Relaxed structures: R-3m PtCoO2(11-20) on I4/mcm Zr2Si(001)

3 cells of PtCoO2(11-20) on 2 of Zr2Si(001), with [2-201] along [100]; the film is strained by +3.3% and −2.4% in the plane and −0.4% along its normal. The learned potential PET-MAD placed the film on the substrate, for up to three pairs of terminations. DFT then relaxed up to 6 Å on each side of the interface, with the rest of the substrate held and the rest of the film rigid, and the same atoms of each slab alone.

The interface (27 Co, 54 O, 27 Pt, 20 Si and 40 Zr atoms), relaxed in r2SCAN+rVV10:
168
Lattice="6.6193 0 0 0 13.2385 0 0 0 38.4" pbc="T T F"
Si 0 0.002 6.913
Si 3.307 3.312 6.912
Si 0 6.621 6.913
Si 3.307 9.931 6.912
Zr 4.406 1.096 8.011
Zr 1.095 2.215 8.011
Zr 5.521 4.407 8.011
Zr 2.215 5.524 8.015
Zr 4.406 7.715 8.011
Zr 1.095 8.834 8.011
Zr 5.521 11.027 8.011
Zr 2.215 12.143 8.015
Si 6.618 0.002 9.359
Si 3.31 3.31 9.36
Si 6.618 6.621 9.359
Si 3.31 9.929 9.36
Zr 2.269 1.04 10.642
Zr 5.581 2.27 10.641
Zr 1.04 4.349 10.639
Zr 4.348 5.581 10.641
Zr 2.269 7.659 10.642
Zr 5.581 8.889 10.641
Zr 1.04 10.968 10.639
Zr 4.348 12.201 10.641
Si 0 0 11.981
Si 3.31 3.31 11.981
Si 0 6.619 11.981
Si 3.31 9.929 11.981
Zr 4.351 1.041 13.302
Zr 1.041 2.268 13.302
Zr 5.578 4.351 13.302
Zr 2.268 5.578 13.302
Zr 4.351 7.661 13.302
Zr 1.041 8.888 13.302
Zr 5.578 10.97 13.302
Zr 2.268 12.197 13.302
Si 3.312 3.278 14.594
Si 0.019 6.655 14.601
Si 3.304 9.926 14.579
Si 6.615 13.215 14.587
Zr 5.626 2.256 15.917
Zr 1.055 4.341 15.868
Zr 4.364 5.593 15.851
Zr 5.576 8.919 15.94
Zr 1.017 10.966 15.919
Zr 2.22 1.026 15.953
Zr 2.291 7.685 15.991
Zr 4.33 12.188 15.973
Si 3.314 3.275 17.16
Si 0.061 6.68 17.235
Si 6.614 -0.001 17.395
Si 3.275 9.863 17.402
Zr 4.397 1.102 18.404
Zr 5.571 4.407 18.374
Zr 2.261 5.433 18.396
Zr 4.425 7.592 18.544
Zr 2.164 12.03 18.593
Zr 5.407 11.08 18.789
Zr 1.244 2.207 18.87
Zr 1.253 8.48 19.567
Co 3.19 10.053 19.746
Co 6.347 0.266 20.096
O 0.242 10.243 20.218
Co 4.014 4.707 20.347
O 4.759 1.288 20.406
O 5.609 3.663 20.352
O 2.432 5.69 20.449
O 3.467 8.021 20.379
O 1.294 12.557 20.413
Pt 0.729 4.632 20.516
Pt 2.99 0.367 20.564
Pt 5.293 9.03 20.602
O 0.174 1.468 21.748
O 1.367 7.896 21.685
O 2.397 10.328 21.655
Co 0.8 11.327 21.723
Pt 1.875 2.493 21.838
Co 5.201 2.476 21.769
O 3.6 3.476 21.829
O 4.552 5.869 21.805
Pt 6.293 6.835 21.817
Co 2.968 6.889 21.782
Pt 4.104 11.353 21.804
O 5.833 12.346 21.752
Co 6.316 0.277 23.146
Co 1.896 9.116 23.098
O 0.312 10.131 23.147
Pt 3.003 0.281 23.238
O 4.73 1.299 23.189
O 5.678 3.664 23.19
Pt 0.777 4.684 23.24
Co 4.087 4.681 23.193
O 2.495 5.708 23.206
O 3.474 8.086 23.174
Pt 5.203 9.108 23.245
O 1.283 12.484 23.169
O 2.382 10.281 24.546
O 0.174 1.46 24.579
Pt 1.89 2.482 24.603
Co 5.205 2.48 24.584
O 3.613 3.497 24.596
O 4.582 5.883 24.587
Co 2.99 6.906 24.58
Pt 6.306 6.904 24.582
O 1.405 7.935 24.553
Co 0.794 11.305 24.564
Pt 4.103 11.315 24.565
O 5.826 12.333 24.57
Pt 2.997 0.279 25.984
Co 6.308 0.278 25.982
O 4.721 1.292 25.981
O 5.686 3.677 25.982
Pt 0.79 4.692 25.984
Co 4.101 4.691 25.982
O 2.515 5.705 25.981
O 3.479 8.09 25.982
Co 1.895 9.104 25.982
Pt 5.203 9.105 25.984
O 0.308 10.117 25.981
O 1.273 12.503 25.982
O 0.171 1.46 27.374
Pt 1.894 2.485 27.352
Co 5.204 2.484 27.377
O 3.619 3.508 27.372
O 4.584 5.873 27.374
Co 2.998 6.897 27.377
Pt 6.307 6.898 27.352
O 1.412 7.921 27.372
O 2.377 10.286 27.374
Co 0.792 11.309 27.377
Pt 4.101 11.31 27.352
O 5.825 12.334 27.372
Pt 2.997 0.277 28.703
Pt 0.79 4.69 28.703
Pt 5.203 9.103 28.703
Co 6.308 0.277 28.766
O 4.721 1.3 28.76
O 5.686 3.665 28.763
Co 4.102 4.69 28.766
O 2.515 5.713 28.76
O 3.48 8.078 28.763
Co 1.895 9.103 28.766
O 0.308 10.126 28.76
O 1.274 12.491 28.763
O 0.173 1.492 30.173
Pt 1.894 2.484 30.189
Co 5.204 2.481 30.224
O 3.617 3.473 30.168
O 4.586 5.905 30.173
Co 2.997 6.894 30.224
Pt 6.307 6.897 30.189
O 1.41 7.886 30.168
O 2.379 10.318 30.173
Co 0.791 11.307 30.224
Pt 4.101 11.31 30.189
O 5.823 12.299 30.168
Pt 2.997 0.276 31.347
Pt 0.79 4.689 31.347
Pt 5.203 9.102 31.347
Co 6.305 0.274 31.476
O 4.714 1.211 31.521
O 5.689 3.752 31.521
Co 4.098 4.687 31.476
O 2.508 5.624 31.521
O 3.483 8.165 31.521
Co 1.892 9.1 31.476
O 0.301 10.037 31.521
O 1.276 12.578 31.521

The strained slab of R-3m PtCoO2(11-20) alone (27 Co, 54 O and 27 Pt atoms), relaxed in r2SCAN+rVV10:
108
Lattice="6.6193 0 0 0 13.2385 0 0 0 25.6" pbc="T T F"
O 4.737 1.215 7.225
O 5.696 3.729 7.224
O 2.531 5.628 7.225
O 3.489 8.143 7.225
O 0.324 10.041 7.225
O 1.283 12.555 7.224
Co 6.32 0.266 7.286
Co 4.114 4.679 7.286
Co 1.907 9.092 7.286
Pt 3.01 0.265 7.406
Pt 0.804 4.678 7.406
Pt 5.217 9.091 7.406
Co 5.217 2.472 8.539
Co 3.01 6.885 8.539
Co 0.804 11.298 8.54
O 0.185 1.472 8.598
Pt 1.907 2.472 8.573
O 3.63 3.473 8.598
O 4.597 5.885 8.598
Pt 6.32 6.885 8.573
O 1.423 7.886 8.598
O 2.391 10.298 8.598
Pt 4.114 11.298 8.573
O 5.836 12.298 8.598
Co 6.32 0.266 10.004
O 4.733 1.284 10.013
O 5.701 3.661 10.013
Co 4.114 4.679 10.005
O 2.526 5.697 10.013
O 3.494 8.074 10.013
Co 1.907 9.092 10.005
O 0.32 10.11 10.013
O 1.288 12.487 10.014
Pt 3.01 0.266 10.071
Pt 0.804 4.679 10.071
Pt 5.217 9.092 10.071
O 0.187 1.454 11.402
Pt 1.907 2.473 11.401
Co 5.217 2.473 11.397
O 3.627 3.492 11.401
O 4.601 5.867 11.402
Co 3.01 6.885 11.397
Pt 6.32 6.886 11.401
O 1.421 7.905 11.401
O 2.394 10.279 11.402
Co 0.804 11.298 11.397
Pt 4.114 11.299 11.401
O 5.833 12.318 11.402
Pt 3.01 0.267 12.806
Co 6.321 0.266 12.803
O 4.734 1.28 12.803
O 5.699 3.665 12.804
Pt 0.803 4.68 12.806
Co 4.114 4.679 12.803
O 2.527 5.693 12.803
O 3.492 8.078 12.804
Co 1.908 9.091 12.803
Pt 5.216 9.093 12.806
O 0.321 10.105 12.803
O 1.286 12.491 12.804
O 0.184 1.448 14.195
Pt 1.907 2.473 14.174
Co 5.217 2.472 14.198
O 3.632 3.496 14.194
O 4.596 5.861 14.195
Co 3.011 6.885 14.198
Pt 6.32 6.886 14.174
O 1.425 7.909 14.194
O 2.39 10.274 14.195
Co 0.804 11.297 14.198
Pt 4.113 11.298 14.174
O 5.838 12.322 14.194
Pt 3.01 0.265 15.525
Pt 0.803 4.678 15.525
Pt 5.216 9.091 15.525
Co 6.321 0.265 15.587
O 4.734 1.288 15.582
O 5.699 3.653 15.585
Co 4.114 4.678 15.587
O 2.528 5.701 15.582
O 3.493 8.066 15.585
Co 1.908 9.091 15.587
O 0.321 10.114 15.582
O 1.286 12.479 15.585
O 0.186 1.48 16.994
Pt 1.907 2.472 17.01
Co 5.216 2.469 17.045
O 3.629 3.461 16.99
O 4.598 5.893 16.994
Co 3.01 6.882 17.045
Pt 6.32 6.885 17.01
O 1.423 7.874 16.99
O 2.392 10.306 16.994
Co 0.804 11.295 17.045
Pt 4.113 11.298 17.01
O 5.836 12.287 16.99
Pt 3.009 0.264 18.169
Pt 0.803 4.677 18.169
Pt 5.216 9.09 18.169
Co 6.318 0.262 18.297
O 4.727 1.199 18.343
O 5.702 3.74 18.343
Co 4.111 4.675 18.297
O 2.521 5.612 18.343
O 3.496 8.153 18.343
Co 1.905 9.088 18.297
O 0.314 10.025 18.343
O 1.289 12.566 18.343

The interface (27 Co, 54 O, 27 Pt, 20 Si and 40 Zr atoms), relaxed in r2SCAN+rVV10:
168
Lattice="6.6193 0 0 0 13.2385 0 0 0 38.4" pbc="T T F"
Si 0 0.004 6.793
Si 0 6.623 6.793
Zr 4.394 1.067 7.961
Zr 1.058 2.231 7.964
Zr 5.552 4.393 7.959
Zr 2.228 5.558 7.963
Zr 4.394 7.686 7.961
Zr 1.058 8.851 7.964
Zr 5.552 11.012 7.959
Zr 2.228 12.177 7.963
Si 6.618 0.002 9.245
Si 3.31 3.311 9.2
Si 6.618 6.621 9.245
Si 3.31 9.93 9.2
Zr 2.264 1.048 10.515
Zr 5.574 2.265 10.516
Zr 1.048 4.356 10.512
Zr 4.354 5.575 10.515
Zr 2.264 7.668 10.515
Zr 5.574 8.884 10.516
Zr 1.048 10.975 10.512
Zr 4.354 12.194 10.515
Si 3.311 3.31 11.836
Si 3.311 9.929 11.836
Si 0 -0.001 11.88
Si 0 6.619 11.88
Zr 4.351 1.041 13.176
Zr 1.041 2.268 13.176
Zr 5.578 4.351 13.176
Zr 2.268 5.578 13.176
Zr 4.351 7.661 13.176
Zr 1.041 8.888 13.176
Zr 5.578 10.97 13.176
Zr 2.268 12.197 13.176
Si 3.31 3.31 14.494
Si 6.607 6.625 14.48
Si 3.309 9.929 14.484
Si 0.013 13.233 14.48
Zr 2.291 1.024 15.799
Zr 5.598 2.261 15.794
Zr 1.022 4.359 15.795
Zr 4.329 5.597 15.8
Zr 2.26 7.662 15.84
Zr 5.557 8.889 15.815
Zr 1.062 10.97 15.815
Zr 4.358 12.197 15.838
Si 3.311 3.31 17.102
Si 6.546 6.654 17.105
Si 3.311 9.93 17.105
Si 0.073 13.206 17.103
Zr 4.385 1.102 18.412
Zr 2.237 5.519 18.41
Zr 1.145 8.924 18.421
Zr 5.474 10.94 18.421
Zr 1.063 2.274 18.494
Zr 5.558 4.345 18.497
Zr 4.203 7.781 18.612
Zr 2.41 12.082 18.605
Si 6.374 6.894 19.562
Si 0.245 12.975 19.561
Co 3.314 9.937 20.106
O 2.664 6.521 20.343
O 3.97 0.122 20.352
O 1.759 8.931 20.433
O 4.87 10.945 20.433
Co 5.629 1.248 20.472
Co 1.003 5.392 20.472
Pt 2.28 1.145 20.613
O 0.575 2.23 20.588
O 6.057 4.408 20.588
Pt 4.353 5.494 20.612
Pt 0.006 9.94 20.65
Co 2.233 7.742 21.835
O 3.816 8.767 21.828
O 2.816 11.113 21.828
Co 4.399 12.138 21.836
Pt 5.537 7.757 21.931
Pt 1.096 12.124 21.931
O 5.035 2.329 21.978
Co 0.007 3.32 21.978
Pt 3.316 3.32 22.003
O 1.598 4.312 21.977
O 0.651 6.738 21.972
O 5.982 13.142 21.972
Co 3.316 9.94 23.241
O 3.927 0.076 23.295
Co 5.512 1.104 23.333
Co 1.12 5.537 23.332
O 2.705 6.565 23.295
O 1.738 8.911 23.281
O 4.894 10.968 23.282
Pt 2.214 1.1 23.356
O 0.494 2.12 23.359
O 6.138 4.52 23.358
Pt 4.418 5.541 23.355
Pt 0.006 9.94 23.357
O 5.035 2.303 24.729
Co 0.006 3.321 24.734
Pt 3.316 3.32 24.735
O 1.597 4.338 24.729
O 0.63 6.726 24.721
Co 2.22 7.743 24.699
Pt 5.521 7.742 24.705
O 3.803 8.767 24.689
O 2.829 11.113 24.689
Pt 1.11 12.136 24.705
Co 4.412 12.137 24.699
O 6.003 13.154 24.722
O 3.936 0.101 26.115
Pt 2.212 1.113 26.118
Co 5.523 1.115 26.115
O 0.488 2.128 26.116
O 6.143 4.513 26.115
Co 1.11 5.527 26.115
Pt 4.418 5.526 26.118
O 2.695 6.541 26.116
O 1.73 8.926 26.115
Pt 0.005 9.939 26.118
Co 3.316 9.94 26.115
O 4.901 10.954 26.116
O 5.04 2.297 27.506
Co 0.007 3.322 27.511
Pt 3.316 3.321 27.486
O 1.592 4.345 27.507
O 0.627 6.71 27.506
Co 2.213 7.734 27.511
Pt 5.522 7.733 27.486
O 3.799 8.758 27.507
O 2.834 11.123 27.506
Pt 1.109 12.146 27.486
Co 4.42 12.147 27.511
O 6.005 13.171 27.507
Pt 2.212 1.115 28.837
Pt 4.418 5.528 28.837
Pt 0.005 9.941 28.837
O 3.936 0.093 28.894
Co 5.523 1.115 28.899
O 0.489 2.14 28.896
O 6.143 4.505 28.894
Co 1.11 5.528 28.899
O 2.695 6.553 28.896
O 1.73 8.918 28.894
Co 3.317 9.941 28.899
O 4.902 10.966 28.896
O 5.038 2.332 30.302
Pt 3.316 3.321 30.322
O 1.594 4.313 30.306
O 0.625 6.745 30.302
Pt 5.522 7.734 30.322
O 3.801 8.726 30.306
O 2.832 11.158 30.302
Pt 1.109 12.147 30.322
O 6.007 13.139 30.306
Co 0.006 3.324 30.357
Co 2.212 7.737 30.357
Co 4.419 12.15 30.357
Pt 2.212 1.117 31.481
Pt 4.418 5.529 31.481
Pt 0.005 9.942 31.481
Co 5.52 1.118 31.609
Co 1.107 5.531 31.609
Co 3.313 9.944 31.609
O 3.929 0.181 31.655
O 0.491 2.053 31.655
O 6.136 4.594 31.655
O 2.698 6.466 31.655
O 1.723 9.007 31.655
O 4.904 10.879 31.655
